Relaxed crystal structures

Ag2CuSbSe4 (I-42m), relaxed in HSE06:
{"group": "I-42m", "cell": {"a": 5.798, "c": 12.447}, "sites": [["Ag", "4d", 0, 0.5, 0.25], ["Cu", "2a", 0, 0, 0], ["Sb", "2b", 0, 0, 0.5], ["Se", "8i", 0.2457, 0.2457, 0.1149]]}

Na2CuSbSe4 (I-42m), relaxed in HSE06:
{"group": "I-42m", "cell": {"a": 5.798, "c": 13.595}, "sites": [["Na", "4d", 0, 0.5, 0.25], ["Cu", "2a", 0, 0, 0], ["Sb", "2b", 0, 0, 0.5], ["Se", "8i", 0.249, 0.249, 0.1047]]}

CuHg2GaTe4 (I-42m), relaxed in HSE06:
{"group": "I-42m", "cell": {"a": 6.289, "c": 12.652}, "sites": [["Hg", "4d", 0, 0.5, 0.25], ["Cu", "2a", 0, 0, 0], ["Ga", "2b", 0, 0, 0.5], ["Te", "8i", 0.2479, 0.2479, 0.1127]]}

CuHg2InS4 (I-42m), relaxed in HSE06:
{"group": "I-42m", "cell": {"a": 5.715, "c": 11.591}, "sites": [["Hg", "4d", 0, 0.5, 0.25], ["Cu", "2a", 0, 0, 0], ["In", "2b", 0, 0, 0.5], ["S", "8i", 0.2399, 0.2399, 0.1147]]}

Ag2CuAsSe4 (I-42m), relaxed in HSE06:
{"group": "I-42m", "cell": {"a": 5.679, "c": 12.272}, "sites": [["Ag", "4d", 0, 0.5, 0.25], ["Cu", "2a", 0, 0, 0], ["As", "2b", 0, 0, 0.5], ["Se", "8i", 0.2586, 0.2586, 0.1104]]}

PbCu2GeS4 (I-42m), relaxed in HSE06:
{"group": "I-42m", "cell": {"a": 6.08, "c": 9.201}, "sites": [["Cu", "4d", 0, 0.5, 0.25], ["Pb", "2a", 0, 0, 0], ["Ge", "2b", 0, 0, 0.5], ["S", "8i", 0.2954, 0.2954, 0.1473]]}

Ag2CuAsS4 (C2), relaxed in HSE06:
{"group": "C2", "cell": {"a": 11.868, "b": 5.676, "c": 20.191, "beta": 92.9}, "sites": [["Ag", "4c", 0.0547, 0, 0.3035], ["Ag", "4c", 0.1251, 0.0056, 0.1231], ["Ag", "4c", 0.1284, 0.5683, 0.6236], ["Ag", "4c", 0.188, 0.4769, 0.4216], ["Cu", "4c", 0.0723, 0.5139, 0.824], ["Cu", "4c", 0.1885, 0.0069, 0.9436], ["As", "2a", 0, 0.5108, 0], ["As", "2b", 0, 0.0139, 0.5], ["As", "4c", 0.2457, 0.5115, 0.2385], ["S", "4c", 0.0158, 0.2255, 0.4106], ["S", "4c", 0.0434, 0.7393, 0.9165], ["S", "4c", 0.09, 0.312, 0.2148], ["S", "4c", 0.1163, 0.7627, 0.7381], ["S", "4c", 0.1511, 0.2912, 0.0233], ["S", "4c", 0.1478, 0.7873, 0.5147], ["S", "4c", 0.2086, 0.2269, 0.8472], ["S", "4c", 0.2239, 0.7353, 0.3243]]}

Ag2CuAsS4 (Pc), relaxed in HSE06:
{"group": "Pn", "cell": {"a": 7.935, "b": 6.665, "c": 6.472, "beta": 90.22}, "sites": [["As", "2a", 0, 0.817, 0], ["Ag", "2a", 0.5016, 0.8522, 0.0016], ["Cu", "2a", 0.2455, 0.3146, 0.0059], ["Ag", "2a", 0.7536, 0.3212, 0.0138], ["S", "2a", 0.9841, 0.7983, 0.3376], ["S", "2a", 0.5146, 0.87, 0.3967], ["S", "2a", 0.2745, 0.32, 0.3631], ["S", "2a", 0.7262, 0.3488, 0.4033]]}

Ag2CuAsS4 (I-4), relaxed in HSE06:
{"group": "I-4", "cell": {"a": 5.722, "c": 10.425}, "sites": [["Ag", "2a", 0, 0, 0], ["As", "2b", 0, 0, 0.5], ["Ag", "2c", 0, 0.5, 0.25], ["Cu", "2d", 0, 0.5, 0.75], ["S", "8g", 0.297, 0.2629, 0.1228]]}
